Relaxed point defects in Sc5SbTe5 (C2/m)

Each is one defect in a periodic cell, named by the atoms that it adds and removes. Nearby atoms may have rearranged, and its site needn't be the most stable one. Unless it was free, the lattice is the bulk crystal's, which may come from another functional.

One interstitial Br atom (BrSb6Sc30Te30), relaxed in r2SCAN+rVV10 with the lattice free:
67
Lattice="-13.071 0 -0.0012 9.1471 -8.7934 -7.8438 -9.1471 -8.7934 7.8437" pbc="T T T"
Sc 0.024 -8.794 -6.472
Te 6.516 -8.772 -6.545
Sc 3.861 -8.786 -5.262
Te 3.895 -11.697 -5.225
Te -2.66 -8.775 -5.216
Te -5.24 -11.699 -3.942
Te 1.295 -8.727 -3.941
Te -5.24 -5.827 -3.942
Te 1.295 -4.485 -3.941
Te -1.304 -11.698 -2.658
Te -7.82 -8.775 -2.668
Sc -1.271 -14.606 -2.622
Sc -7.818 -11.702 -2.586
Sc -1.271 -8.786 -2.621
Te -1.476 -5.865 -2.567
Sc -7.794 -5.848 -2.616
Sc -10.678 -2.898 -1.694
Sc -10.501 -14.607 -1.428
Sc -10.505 -8.794 -1.413
Te -3.921 -14.634 -1.343
Sc -3.974 -11.701 -1.33
Te -3.926 -8.772 -1.338
Sc -4.07 -5.825 -1.297
Te -3.882 -2.909 -1.347
Te -10.378 -11.7 -1.175
Te -10.392 -5.877 -1.206
Sb -0.018 -2.91 -0.065
Sb -6.583 -17.569 0.001
Sc -0.004 -17.558 -0.016
Sc -6.549 -14.646 -0.035
Sb 0.038 -14.629 -0.046
Sb -6.538 -11.704 0.026
Sc -0.005 -11.701 -0.003
Sc -6.552 -8.764 -0.023
Sb 0.027 -8.775 -0.04
Sc -0.008 -5.852 -0.004
Sb -6.594 -5.835 0.007
Sc -6.552 -2.908 -0.036
Te -9.25 -2.907 1.135
Te -9.235 -14.67 1.166
Te -9.226 -8.739 1.19
Sc -2.487 -14.618 1.258
Te -2.675 -11.702 1.307
Sc -2.505 -8.79 1.269
Te -2.636 -5.84 1.304
Sc -2.583 -2.908 1.291
Sc -9.126 -5.813 1.388
Sc -8.95 -11.691 1.654
Te -5.081 -14.658 2.528
Te -5.109 -8.742 2.543
Sc -11.81 -2.909 2.546
Sc -11.833 -14.642 2.576
Te -11.735 -11.702 2.647
Sc -11.828 -8.767 2.579
Te -11.814 -5.835 2.633
Sc -5.286 -5.813 2.583
Sc -5.673 -11.685 2.793
Br -7.852 -10.163 3.902
Te -14.387 -8.784 3.902
Te -7.852 -5.866 3.902
Sc -10.031 -11.685 5.011
Te -17.04 -11.702 5.156
Sc -16.947 -8.767 5.224
Te -16.961 -5.835 5.17
Te -10.594 -8.742 5.262
Sc -13.199 -8.79 6.536
Te -19.548 -8.739 6.613
